Relaxed structures: Y2Au2Pb

In Y2Au2Pb, one Pb atom in 8 was replaced by Ag, Sn or Sb. All runs used one cell of 40 atoms, in which the atoms and the lattice relaxed.

Y2Au2Pb (P42/mnm), relaxed in r2SCAN:
{"group": "P4_2/mnm", "cell": {"a": 7.996, "c": 7.477}, "sites": [["Au", "8j", 0.1258, 0.8742, 0.2795], ["Pb", "4d", 0, 0.5, 0.25], ["Y", "4f", 0.1566, 0.1566, 0], ["Y", "4g", 0.1828, 0.1828, 0.5]]}

Y2Au2Pb (P42/mnm), relaxed in PBEsol:
{"group": "P4_2/mnm", "cell": {"a": 7.93, "c": 7.366}, "sites": [["Au", "8j", 0.1257, 0.8743, 0.285], ["Pb", "4d", 0, 0.5, 0.25], ["Y", "4f", 0.1545, 0.1545, 0], ["Y", "4g", 0.1861, 0.1861, 0.5]]}

Ag substituting for Pb in Y2Au2Pb (P42/mnm), 1 in 8, relaxed in r2SCAN:
{"group": "I-4", "cell": {"a": 11.296, "c": 14.926}, "sites": [["Ag", "2d", 0, 0.5, 0.75], ["Au", "8g", 0.121, 0.743, 0.74], ["Au", "8g", 0.1242, 0.7506, 0.5094], ["Au", "8g", 0.1245, 0.7505, 0.0131], ["Au", "8g", 0.126, 0.7503, 0.2382], ["Pb", "2a", 0, 0, 0], ["Pb", "2b", 0, 0, 0.5], ["Pb", "2c", 0, 0.5, 0.25], ["Pb", "4e", 0, 0, 0.2498], ["Pb", "4f", 0, 0.5, 0.0012], ["Y", "8g", 0.0694, 0.2546, 0.8745], ["Y", "8g", 0.0709, 0.2475, 0.3742], ["Y", "8g", 0.089, 0.2539, 0.6256], ["Y", "8g", 0.091, 0.2483, 0.1254]]}

Ag substituting for Pb in Y2Au2Pb (P42/mnm), 1 in 8, relaxed in PBEsol:
{"group": "I-4", "cell": {"a": 11.202, "c": 14.682}, "sites": [["Ag", "2d", 0, 0.5, 0.75], ["Au", "8g", 0.1217, 0.7442, 0.7345], ["Au", "8g", 0.1245, 0.751, 0.5151], ["Au", "8g", 0.1246, 0.7508, 0.0185], ["Au", "8g", 0.1258, 0.7508, 0.2327], ["Pb", "2a", 0, 0, 0], ["Pb", "2b", 0, 0, 0.5], ["Pb", "2c", 0, 0.5, 0.25], ["Pb", "4e", 0, 0, 0.2492], ["Pb", "4f", 0, 0.5, 0.0001], ["Y", "8g", 0.0634, 0.2553, 0.8743], ["Y", "8g", 0.0648, 0.2483, 0.3741], ["Y", "8g", 0.0932, 0.2545, 0.6257], ["Y", "8g", 0.0954, 0.249, 0.1254]]}

Sn substituting for Pb in Y2Au2Pb (P42/mnm), 1 in 8, relaxed in r2SCAN:
{"group": "I-4", "cell": {"a": 11.282, "c": 14.989}, "sites": [["Au", "8g", 0.1231, 0.7469, 0.7369], ["Au", "8g", 0.1241, 0.7503, 0.5126], ["Au", "8g", 0.1242, 0.7501, 0.0147], ["Au", "8g", 0.1247, 0.7508, 0.2359], ["Pb", "2a", 0, 0, 0], ["Pb", "2b", 0, 0, 0.5], ["Pb", "2c", 0, 0.5, 0.25], ["Pb", "4e", 0, 0, 0.2493], ["Pb", "4f", 0, 0.5, 0.0026], ["Sn", "2d", 0, 0.5, 0.75], ["Y", "8g", 0.0675, 0.2526, 0.8753], ["Y", "8g", 0.0686, 0.2481, 0.3744], ["Y", "8g", 0.0915, 0.2523, 0.625], ["Y", "8g", 0.0931, 0.2492, 0.1254]]}

Sn substituting for Pb in Y2Au2Pb (P42/mnm), 1 in 8, relaxed in PBEsol:
{"group": "I-4", "cell": {"a": 11.196, "c": 14.738}, "sites": [["Au", "8g", 0.1233, 0.7471, 0.7331], ["Au", "8g", 0.1242, 0.7503, 0.5165], ["Au", "8g", 0.1244, 0.7502, 0.018], ["Au", "8g", 0.1248, 0.7506, 0.2325], ["Pb", "2a", 0, 0, 0], ["Pb", "2b", 0, 0, 0.5], ["Pb", "2c", 0, 0.5, 0.25], ["Pb", "4e", 0, 0, 0.249], ["Pb", "4f", 0, 0.5, 0.0016], ["Sn", "2d", 0, 0.5, 0.75], ["Y", "8g", 0.0634, 0.2522, 0.8752], ["Y", "8g", 0.0645, 0.2485, 0.3745], ["Y", "8g", 0.0946, 0.2521, 0.625], ["Y", "8g", 0.0958, 0.2496, 0.1253]]}

Sb substituting for Pb in Y2Au2Pb (P42/mnm), 1 in 8, relaxed in r2SCAN:
{"group": "I-4", "cell": {"a": 11.264, "c": 15.057}, "sites": [["Au", "8g", 0.1237, 0.7495, 0.7371], ["Au", "8g", 0.1238, 0.7502, 0.5124], ["Au", "8g", 0.1244, 0.7497, 0.0149], ["Au", "8g", 0.1247, 0.7523, 0.2355], ["Pb", "2a", 0, 0, 0], ["Pb", "2b", 0, 0, 0.5], ["Pb", "2c", 0, 0.5, 0.25], ["Pb", "4e", 0, 0, 0.247], ["Pb", "4f", 0, 0.5, 0.0149], ["Sb", "2d", 0, 0.5, 0.75], ["Y", "8g", 0.0672, 0.2555, 0.8758], ["Y", "8g", 0.0686, 0.2462, 0.3742], ["Y", "8g", 0.0909, 0.2535, 0.6246], ["Y", "8g", 0.0937, 0.2489, 0.1253]]}

Sb substituting for Pb in Y2Au2Pb (P42/mnm), 1 in 8, relaxed in PBEsol:
{"group": "I-4", "cell": {"a": 11.183, "c": 14.782}, "sites": [["Au", "8g", 0.1238, 0.7496, 0.7327], ["Au", "8g", 0.124, 0.7501, 0.5168], ["Au", "8g", 0.1245, 0.7501, 0.0185], ["Au", "8g", 0.1247, 0.7518, 0.2318], ["Pb", "2a", 0, 0, 0], ["Pb", "2b", 0, 0, 0.5], ["Pb", "2c", 0, 0.5, 0.25], ["Pb", "4e", 0, 0, 0.2477], ["Pb", "4f", 0, 0.5, 0.0111], ["Sb", "2d", 0, 0.5, 0.75], ["Y", "8g", 0.0628, 0.2545, 0.8755], ["Y", "8g", 0.0641, 0.2472, 0.3744], ["Y", "8g", 0.0946, 0.2531, 0.6248], ["Y", "8g", 0.0965, 0.2495, 0.1253]]}
